Relaxed structures from a DFT study of gaseous YCl3(SMe2); name: trichloro(dimethyl sulfide)yttrium

They can include metastable forms and fragments. An ion may have rearranged or come apart. Learned potentials proposed many of the starting structures.

The neutral form of YCl3(SMe2) (2 C, 3 Cl, 6 H, 1 S and 1 Y atoms, singlet), relaxed in ωB97X-D3(BJ):
13
pbc="F F F"
Y -2.014 0.733 0.534
Cl -1.707 -1.39 1.752
Cl -3.247 0.655 -1.588
Cl -1.576 2.814 1.761
C 0.403 -0.995 -1.365
S 0.454 0.655 -0.645
C 1.48 0.393 0.811
H 0.055 -1.729 -0.626
H 1.402 -1.262 -1.736
H -0.302 -0.953 -2.207
H 1.076 -0.421 1.428
H 1.467 1.332 1.383
H 2.509 0.169 0.498

The cation of YCl3(SMe2) (2 C, 3 Cl, 6 H, 1 S and 1 Y atoms, charge +1, doublet), relaxed in ωB97X-D3(BJ):
13
pbc="F F F"
Y -2.616 0.942 0.755
Cl -1.428 -1.137 1.502
Cl -3.052 0.744 -1.605
Cl -1.363 2.835 1.557
C 0.362 -1.091 -1.317
S 0.098 0.316 -0.268
C 1.489 0.349 0.834
H 0.532 -1.988 -0.706
H 1.238 -0.88 -1.95
H -0.538 -1.198 -1.937
H 1.599 -0.626 1.328
H 1.295 1.146 1.566
H 2.385 0.588 0.239

The anion of YCl3(SMe2) (2 C, 3 Cl, 6 H, 1 S and 1 Y atoms, charge -1, doublet), relaxed in ωB97X-D3(BJ):
13
pbc="F F F"
Y -1.081 0.401 0.456
Cl -0.905 -1.959 1.34
Cl -3.292 0.462 -0.732
Cl -1.193 2.21 2.205
C -0.106 -0.563 -2.273
S 0.649 0.847 -1.397
C 1.656 0.309 1.932
H -0.8 -1.158 -1.65
H 0.679 -1.258 -2.606
H -0.681 -0.216 -3.143
H 2.053 -0.51 1.331
H 1.089 0.096 2.84
H 1.933 1.338 1.698

The neutral form of YCl2(SMe2) (2 C, 2 Cl, 6 H, 1 S and 1 Y atoms, doublet), relaxed in ωB97X-D3(BJ):
12
pbc="F F F"
Y -0.269 -2.477 0.147
Cl -2.099 -1.621 -1.274
Cl 2.028 -3.078 -0.498
C 1.082 0.579 -0.714
S 0.542 0.064 0.929
C -0.995 0.993 1.09
H 0.301 0.385 -1.45
H 1.328 1.641 -0.692
H 1.971 -0.002 -0.955
H -0.765 2.057 1.139
H -1.66 0.775 0.255
H -1.465 0.684 2.024

The cation of YCl2(SMe2) (2 C, 2 Cl, 6 H, 1 S and 1 Y atoms, charge +1, singlet), relaxed in ωB97X-D3(BJ):
12
pbc="F F F"
Y -1.734 -0.851 -1.633
Cl -0.846 0.648 -3.251
Cl -3.431 -0.048 -0.174
C 1.541 0.276 -0.518
S 0.364 -0.961 0.075
C -0.223 -0.237 1.624
H 1.062 1.249 -0.613
H 2.369 0.315 0.188
H 1.905 -0.054 -1.49
H -0.641 0.753 1.453
H 0.621 -0.191 2.311
H -0.987 -0.899 2.029

The anion of YCl2(SMe2) (2 C, 2 Cl, 6 H, 1 S and 1 Y atoms, charge -1, singlet), relaxed in ωB97X-D3(BJ):
12
pbc="F F F"
Y -2.751 -1.321 -1.653
Cl -0.558 -2.374 -1.034
Cl -4.929 -0.842 -2.776
C 0.428 0.105 1.822
S 1.829 1.03 1.169
C 1.441 0.921 -0.586
H -0.512 0.603 1.577
H 0.54 0.061 2.906
H 0.406 -0.904 1.411
H 2.237 1.432 -1.13
H 0.488 1.408 -0.801
H 1.382 -0.119 -0.906
